Relaxed structures: P63/mmc Mg(10-10) on Pbam Ru5Si3(010)

5 cells of Mg(10-10) on 4 of Ru5Si3(010), with [0001] along [100]; the film is strained by +2.3% and −0.1% in the plane and −0.8% along its normal. The learned potential PET-MAD placed the film on the substrate, for up to three pairs of terminations. DFT then relaxed up to 6 Å on each side of the interface, with the rest of the substrate held and the rest of the film rigid, and the same atoms of each slab alone.

The interface (Mg50Ru60Si36), relaxed in r2SCAN+rVV10:
146
Lattice="0 5.2316 0 -16.0647 0 0 0 0 40.32" pbc="T T F"
Ru -14.055 4.869 6.981
Ru -10.039 4.869 6.981
Ru -6.023 4.869 6.981
Ru -2.007 4.869 6.981
Si -14.058 2.356 7.066
Si -10.042 2.356 7.066
Si -6.026 2.356 7.066
Si -2.009 2.356 7.066
Ru -16.061 0.761 7.751
Ru -12.045 0.761 7.751
Ru -8.029 0.761 7.751
Ru -4.013 0.761 7.751
Ru -12.05 3.302 8.164
Ru -8.034 3.302 8.164
Ru -4.018 3.302 8.164
Ru -0.002 3.302 8.164
Si -14.055 4.409 9.248
Si -10.039 4.409 9.248
Si -6.023 4.409 9.248
Si -2.007 4.409 9.248
Ru -14.056 1.724 9.421
Ru -10.04 1.724 9.421
Ru -6.024 1.724 9.421
Ru -2.008 1.724 9.421
Si -12.048 2.628 10.446
Si -8.032 2.628 10.446
Si -4.016 2.628 10.446
Si 0.001 2.628 10.446
Ru -12.049 5.2 10.365
Ru -8.032 5.2 10.365
Ru -4.016 5.2 10.365
Ru 0 5.2 10.365
Ru -14.056 3.492 11.541
Ru -10.04 3.492 11.541
Ru -6.024 3.492 11.541
Ru -2.007 3.492 11.541
Si -14.057 0.68 11.767
Si -10.04 0.68 11.767
Si -6.024 0.68 11.767
Si -2.008 0.68 11.767
Ru -12.049 1.791 12.652
Ru -8.032 1.791 12.652
Ru -4.016 1.791 12.652
Ru 0 1.791 12.652
Ru -12.049 4.407 13.101
Ru -8.032 4.407 13.101
Ru -4.016 4.407 13.101
Ru 0 4.407 13.101
Si -14.057 3.296 13.986
Si -10.04 3.296 13.986
Si -6.024 3.296 13.986
Si -2.008 3.296 13.986
Ru -14.057 0.866 14.251
Ru -10.04 0.866 14.251
Ru -6.024 0.866 14.251
Ru -2.008 0.866 14.251
Si -4.013 0.029 15.313
Si -0.003 0.028 15.313
Ru -12.063 2.624 15.293
Ru -8.017 2.624 15.293
Ru -4.006 2.614 15.314
Ru -0.011 2.614 15.314
Si -12.064 5.215 15.288
Si -8.017 5.215 15.288
Ru -10.04 4.365 16.348
Ru -14.082 4.365 16.394
Ru -5.999 4.366 16.393
Ru -2.008 4.377 16.374
Si -10.04 1.958 16.649
Si -14.082 1.945 16.673
Si -5.999 1.946 16.674
Si -2.008 2.026 16.864
Ru -12.049 0.814 17.473
Ru -8.032 0.814 17.473
Ru -3.97 0.806 17.566
Ru -0.046 0.806 17.566
Ru -12.033 3.438 17.951
Ru -8.048 3.438 17.951
Ru -3.987 3.417 18.001
Ru -0.029 3.417 18.001
Si -14.017 4.594 18.807
Si -10.04 4.602 18.778
Si -6.064 4.595 18.807
Si -2.008 4.717 18.812
Ru -10.04 1.741 19.102
Ru -13.993 1.751 19.128
Ru -6.088 1.751 19.129
Ru -2.008 1.784 19.453
Si -11.991 2.619 20.145
Si -8.09 2.619 20.145
Ru -12.004 5.179 20.113
Ru -8.077 5.179 20.113
Si -15.937 2.545 20.159
Si -4.143 2.545 20.159
Ru -15.941 5.121 20.171
Ru -4.139 5.121 20.171
Mg -2.007 3.812 21.543
Mg -10.04 1.222 21.705
Mg -13.716 1.199 21.758
Mg -6.364 1.198 21.758
Mg -3.432 1.145 22.387
Mg -0.581 1.145 22.388
Mg -14.981 3.905 22.476
Mg -5.098 3.906 22.477
Mg -11.732 4.078 22.595
Mg -8.347 4.078 22.595
Mg -11.643 1.658 24.482
Mg -8.436 1.657 24.482
Mg -14.792 1.81 24.644
Mg -5.286 1.81 24.644
Mg -2.007 2.082 24.729
Mg -10.04 4.32 25.314
Mg -13.256 4.389 25.346
Mg -6.823 4.388 25.346
Mg -3.605 4.565 25.308
Mg -0.409 4.565 25.308
Mg -13.252 1.82 27.287
Mg -10.039 1.82 27.287
Mg -6.827 1.82 27.287
Mg -3.614 1.82 27.287
Mg -0.401 1.82 27.287
Mg -14.859 4.435 28.16
Mg -11.646 4.435 28.16
Mg -8.433 4.435 28.16
Mg -5.22 4.435 28.16
Mg -2.007 4.435 28.16
Mg -14.86 1.821 30.033
Mg -11.647 1.821 30.033
Mg -8.434 1.821 30.033
Mg -5.221 1.821 30.033
Mg -2.008 1.821 30.033
Mg -13.255 4.434 30.831
Mg -10.042 4.434 30.831
Mg -6.83 4.434 30.831
Mg -3.617 4.434 30.831
Mg -0.404 4.434 30.831
Mg -13.255 1.817 32.783
Mg -10.042 1.817 32.783
Mg -6.829 1.817 32.783
Mg -3.616 1.817 32.783
Mg -0.403 1.817 32.783
Mg -14.862 4.432 33.489
Mg -11.649 4.432 33.489
Mg -8.436 4.432 33.489
Mg -5.223 4.432 33.489
Mg -2.01 4.432 33.489

The strained slab of P63/mmc Mg(10-10) alone (Mg50), relaxed in r2SCAN+rVV10:
50
Lattice="0 5.2316 0 -16.0647 0 0 0 0 25.6" pbc="T T F"
Mg -13.252 1.79 7.01
Mg -10.039 1.791 7.011
Mg -6.826 1.792 7.01
Mg -3.614 1.792 7.011
Mg -0.4 1.791 7.011
Mg -14.859 4.406 7.686
Mg -11.646 4.406 7.686
Mg -8.433 4.407 7.686
Mg -5.22 4.407 7.686
Mg -2.007 4.406 7.686
Mg -14.858 1.789 9.673
Mg -11.646 1.788 9.673
Mg -8.433 1.788 9.673
Mg -5.22 1.787 9.674
Mg -2.007 1.788 9.673
Mg -13.252 4.404 10.467
Mg -10.039 4.403 10.467
Mg -6.826 4.402 10.468
Mg -3.613 4.402 10.468
Mg -0.4 4.404 10.467
Mg -13.252 1.787 12.362
Mg -10.039 1.787 12.362
Mg -6.826 1.787 12.362
Mg -3.613 1.787 12.362
Mg -0.4 1.787 12.362
Mg -14.858 4.403 13.236
Mg -11.645 4.403 13.236
Mg -8.432 4.403 13.236
Mg -5.219 4.403 13.236
Mg -2.006 4.403 13.236
Mg -14.86 1.788 15.108
Mg -11.647 1.788 15.108
Mg -8.434 1.788 15.108
Mg -5.221 1.788 15.108
Mg -2.008 1.788 15.108
Mg -13.255 4.402 15.906
Mg -10.042 4.402 15.906
Mg -6.829 4.402 15.906
Mg -3.616 4.402 15.906
Mg -0.403 4.402 15.906
Mg -13.254 1.784 17.859
Mg -10.041 1.784 17.859
Mg -6.829 1.784 17.859
Mg -3.615 1.784 17.859
Mg -0.403 1.784 17.859
Mg -14.861 4.4 18.565
Mg -11.648 4.4 18.565
Mg -8.435 4.4 18.565
Mg -5.222 4.4 18.565
Mg -2.009 4.4 18.565

The interface (Mg50Ru60Si36), relaxed in r2SCAN+rVV10:
146
Lattice="0 5.2316 0 -16.0647 0 0 0 0 40.32" pbc="T T F"
Si -12.048 5.194 6.968
Si -8.032 5.194 6.968
Si -4.016 5.194 6.968
Si 0.001 5.194 6.968
Ru -16.063 2.482 7.053
Ru -12.047 2.482 7.053
Ru -8.03 2.482 7.053
Ru -4.014 2.482 7.053
Ru -14.055 4.418 7.895
Ru -10.039 4.418 7.895
Ru -6.022 4.418 7.895
Ru -2.006 4.418 7.895
Si -14.055 2.003 8.309
Si -10.038 2.003 8.309
Si -6.022 2.003 8.309
Si -2.006 2.003 8.309
Ru -12.048 0.781 9.191
Ru -8.032 0.781 9.191
Ru -4.016 0.781 9.191
Ru 0 0.781 9.191
Ru -12.05 3.409 9.596
Ru -8.034 3.409 9.596
Ru -4.017 3.409 9.596
Ru -0.001 3.409 9.596
Si -14.056 4.576 10.381
Si -10.04 4.576 10.381
Si -6.023 4.576 10.381
Si -2.007 4.576 10.381
Ru -14.056 1.747 10.742
Ru -10.04 1.747 10.742
Ru -6.024 1.747 10.742
Ru -2.008 1.747 10.742
Si -12.048 2.618 11.815
Si -8.032 2.618 11.815
Si -4.016 2.618 11.815
Si 0 2.618 11.815
Ru -12.05 5.219 11.803
Ru -8.034 5.219 11.803
Ru -4.017 5.219 11.803
Ru -0.001 5.219 11.803
Ru -14.057 3.482 12.863
Ru -10.04 3.482 12.863
Ru -6.024 3.482 12.863
Ru -2.008 3.482 12.863
Si -14.057 0.68 13.127
Si -10.04 0.68 13.127
Si -6.024 0.68 13.127
Si -2.008 0.68 13.127
Ru -12.049 1.791 14.013
Ru -8.032 1.791 14.013
Ru -4.016 1.791 14.013
Ru 0 1.791 14.013
Ru -12.049 4.407 14.462
Ru -8.032 4.407 14.462
Ru -4.016 4.407 14.462
Ru 0 4.407 14.462
Si -14.057 3.224 15.265
Si -10.034 3.244 15.271
Si -6.031 3.244 15.271
Si -2.008 3.225 15.265
Ru -14.075 0.781 15.631
Ru -10.053 0.823 15.633
Ru -6.013 0.825 15.632
Ru -1.988 0.782 15.631
Ru -12.062 2.611 16.617
Ru -4.002 2.611 16.619
Ru 0.001 2.602 16.6
Ru -8.033 2.646 16.694
Si 0.001 5.118 16.744
Si -12.099 5.177 16.721
Si -8.033 5.19 16.691
Si -3.965 5.179 16.719
Si -14.043 1.833 17.837
Si -2.021 1.833 17.838
Ru -10.088 4.305 17.766
Ru -5.977 4.306 17.762
Si -10.054 1.876 17.865
Si -6.01 1.877 17.865
Ru -14.067 4.27 17.858
Ru -1.995 4.269 17.855
Ru -12.008 0.911 18.907
Ru -8.031 0.867 18.853
Ru -4.056 0.907 18.906
Ru 0 0.939 18.889
Ru -8.031 3.54 19.343
Ru -12.003 3.633 19.798
Ru -4.061 3.625 19.785
Ru 0.001 3.72 20.036
Si -6.089 5.002 20.05
Si -14.049 5.084 20.045
Si -2.016 5.082 20.043
Si -9.972 5.006 20.05
Ru -14.041 2.278 20.226
Ru -2.022 2.278 20.228
Ru -9.959 2.225 20.358
Ru -6.103 2.22 20.359
Mg -16.063 0.953 21.64
Mg -12.261 0.946 21.666
Mg -3.798 0.945 21.667
Mg -8.027 3.529 22.108
Mg -14.456 3.493 22.517
Mg -11.191 3.514 22.484
Mg -4.862 3.512 22.479
Mg -1.595 3.492 22.519
Mg -9.48 0.977 22.562
Mg -6.572 0.975 22.566
Mg -14.471 0.647 24.471
Mg -1.582 0.646 24.473
Mg -11.37 0.448 24.689
Mg -4.683 0.445 24.689
Mg -8.028 0.192 24.866
Mg -9.661 2.943 25.289
Mg -6.393 2.943 25.287
Mg -12.895 3.138 25.364
Mg -3.158 3.136 25.364
Mg -16.059 3.217 25.359
Mg -16.059 0.498 27.305
Mg -12.846 0.498 27.305
Mg -9.633 0.498 27.305
Mg -6.42 0.498 27.305
Mg -3.207 0.498 27.305
Mg -14.452 3.114 28.178
Mg -11.239 3.114 28.178
Mg -8.027 3.114 28.178
Mg -4.814 3.114 28.178
Mg -1.601 3.114 28.178
Mg -14.454 0.499 30.051
Mg -11.241 0.499 30.051
Mg -8.028 0.499 30.051
Mg -4.815 0.499 30.051
Mg -1.602 0.499 30.051
Mg -16.062 3.113 30.849
Mg -12.849 3.113 30.849
Mg -9.636 3.113 30.849
Mg -6.423 3.113 30.849
Mg -3.21 3.113 30.849
Mg -16.061 0.496 32.802
Mg -12.848 0.496 32.802
Mg -9.636 0.496 32.802
Mg -6.423 0.496 32.802
Mg -3.21 0.496 32.802
Mg -14.455 3.111 33.508
Mg -11.242 3.111 33.508
Mg -8.029 3.111 33.508
Mg -4.816 3.111 33.508
Mg -1.603 3.111 33.508

The interface (Mg50Ru60Si36), relaxed in r2SCAN+rVV10:
146
Lattice="0 5.2316 0 -16.0647 0 0 0 0 40.32" pbc="T T F"
Ru -12.051 0.756 6.951
Ru -8.035 0.756 6.951
Ru -4.019 0.756 6.951
Ru -0.003 0.756 6.951
Ru -12.051 3.445 7.148
Ru -8.035 3.445 7.148
Ru -4.019 3.445 7.148
Ru -0.002 3.445 7.148
Si -14.058 4.412 8.011
Si -10.042 4.412 8.011
Si -6.026 4.412 8.011
Si -2.01 4.412 8.011
Ru -14.058 1.643 8.088
Ru -10.041 1.643 8.088
Ru -6.025 1.643 8.088
Ru -2.009 1.643 8.088
Si -12.049 2.653 9.346
Si -8.033 2.653 9.346
Si -4.017 2.653 9.346
Si 0 2.653 9.346
Ru -12.048 0.028 9.394
Ru -8.032 0.028 9.394
Ru -4.016 0.028 9.394
Ru 0 0.028 9.394
Ru -14.056 3.442 10.351
Ru -10.04 3.442 10.351
Ru -6.024 3.442 10.351
Ru -2.008 3.442 10.351
Si -14.057 0.65 10.713
Si -10.041 0.65 10.713
Si -6.024 0.65 10.713
Si -2.008 0.65 10.713
Ru -12.05 1.802 11.553
Ru -8.034 1.802 11.553
Ru -4.017 1.802 11.553
Ru -0.001 1.802 11.553
Ru -12.049 4.407 12.012
Ru -8.032 4.407 12.012
Ru -4.016 4.407 12.012
Ru 0 4.407 12.012
Si -14.057 3.296 12.897
Si -10.04 3.296 12.897
Si -6.024 3.296 12.897
Si -2.008 3.296 12.897
Ru -14.057 0.866 13.162
Ru -10.04 0.866 13.162
Ru -6.024 0.866 13.162
Ru -2.008 0.866 13.162
Si -12.049 0 14.231
Si -8.032 0 14.231
Si -4.016 0 14.231
Si 0 0 14.231
Ru -12.049 2.616 14.231
Ru -8.032 2.616 14.231
Ru -4.016 2.616 14.231
Ru 0 2.616 14.231
Ru -14.052 4.363 15.287
Ru -10.037 4.369 15.3
Ru -6.027 4.369 15.3
Ru -2.011 4.363 15.288
Si -14.051 1.919 15.5
Si -10.039 1.926 15.524
Si -6.025 1.926 15.524
Si -2.013 1.919 15.5
Ru -12.047 0.834 16.436
Ru -4.016 0.834 16.436
Ru 0.001 0.839 16.428
Ru -8.032 0.839 16.466
Ru -12.035 3.447 16.912
Ru -4.028 3.447 16.912
Ru 0.001 3.444 16.881
Ru -8.031 3.463 16.917
Si -14.064 4.551 17.721
Si -1.998 4.551 17.722
Si -10.039 4.553 17.769
Si -6.024 4.553 17.77
Ru -14.054 1.797 17.99
Ru -10.048 1.77 18.027
Ru -6.015 1.77 18.027
Ru -2.008 1.796 17.989
Ru 0.002 0.055 19.038
Ru -12.09 0.046 19.065
Ru -3.971 0.046 19.065
Si 0.002 2.6 19.146
Si -8.031 2.651 19.144
Ru -8.032 0.061 19.151
Si -12.068 2.628 19.204
Si -3.995 2.627 19.204
Si -10.109 0.829 20.22
Si -5.953 0.826 20.22
Si -14.097 0.933 20.204
Si -1.964 0.933 20.203
Ru -14.107 3.5 20.202
Ru -1.954 3.499 20.202
Ru -10.068 3.455 20.251
Ru -5.993 3.455 20.251
Mg -16.062 4.813 21.756
Mg -12.348 4.764 21.782
Mg -3.704 4.764 21.785
Mg -8.026 2.104 21.851
Mg -11.091 2.23 22.537
Mg -4.957 2.227 22.529
Mg -9.476 4.703 22.526
Mg -6.569 4.701 22.532
Mg -14.345 2.414 22.654
Mg -1.705 2.413 22.653
Mg -14.46 5.223 24.531
Mg -1.582 5.224 24.533
Mg -11.339 0.162 24.711
Mg -4.703 0.167 24.711
Mg -8.023 0.458 24.801
Mg -16.054 2.651 25.371
Mg -12.85 2.732 25.416
Mg -3.193 2.735 25.417
Mg -9.632 2.925 25.368
Mg -6.409 2.925 25.367
Mg -16.054 0.156 27.349
Mg -12.841 0.156 27.349
Mg -9.628 0.156 27.349
Mg -6.415 0.156 27.349
Mg -3.202 0.156 27.349
Mg -14.447 2.772 28.222
Mg -11.234 2.772 28.222
Mg -8.021 2.772 28.222
Mg -4.808 2.772 28.222
Mg -1.595 2.772 28.222
Mg -14.448 0.157 30.095
Mg -11.236 0.157 30.095
Mg -8.023 0.157 30.095
Mg -4.81 0.157 30.095
Mg -1.597 0.157 30.095
Mg -16.057 2.771 30.893
Mg -12.844 2.771 30.893
Mg -9.631 2.771 30.893
Mg -6.418 2.771 30.893
Mg -3.205 2.771 30.893
Mg -16.056 0.154 32.846
Mg -12.843 0.154 32.846
Mg -9.63 0.154 32.846
Mg -6.417 0.154 32.846
Mg -3.204 0.154 32.846
Mg -14.45 2.769 33.552
Mg -11.237 2.769 33.552
Mg -8.024 2.769 33.552
Mg -4.811 2.769 33.552
Mg -1.598 2.769 33.552
